Relaxed crystal structures

WMoTe4 (P-3m1), relaxed in r2SCAN+D4:
{"group": "P-3m1", "cell": {"a": 3.545, "c": 28.549}, "sites": [["W", "2d", "1/3", "2/3", 0.1251], ["Mo", "2d", "1/3", "2/3", 0.6249], ["Te", "2d", "1/3", "2/3", 0.3124], ["Te", "2d", "1/3", "2/3", 0.4379], ["Te", "2d", "1/3", "2/3", 0.8119], ["Te", "2d", "1/3", "2/3", 0.9378]]}

MoTe2 (P-6m2), relaxed in r2SCAN+D4:
{"group": "P-6m2", "cell": {"a": 3.543, "c": 7.866}, "sites": [["Mo", "1a", 0, 0, 0], ["Te", "2h", "1/3", "2/3", 0.2281]]}

MoTe3 (Imm2), relaxed in r2SCAN+D4:
{"group": "Imm2", "cell": {"a": 7.097, "b": 6.461, "c": 13.503}, "sites": [["Mo", "4c", 0.2074, 0, 0], ["Te", "2a", 0, 0, 0.1625], ["Te", "2b", 0, 0.5, 0.6362], ["Te", "4d", 0, 0.2565, 0.8896], ["Te", "4d", 0, 0.7422, 0.4278]]}

W2MoTe6 (P-62m), relaxed in r2SCAN+D4:
{"group": "P-62m", "cell": {"a": 6.137, "c": 7.873}, "sites": [["Mo", "1a", 0, 0, 0], ["W", "2c", "1/3", "2/3", 0], ["Te", "6i", 0.333, 0, 0.2281]]}

MoTe2 (P63/mmc), relaxed in r2SCAN+D4:
{"group": "P6_3/mmc", "cell": {"a": 3.543, "c": 15.667}, "sites": [["Mo", "2c", "1/3", "2/3", 0.25], ["Te", "4e", 0, 0, 0.1355]]}
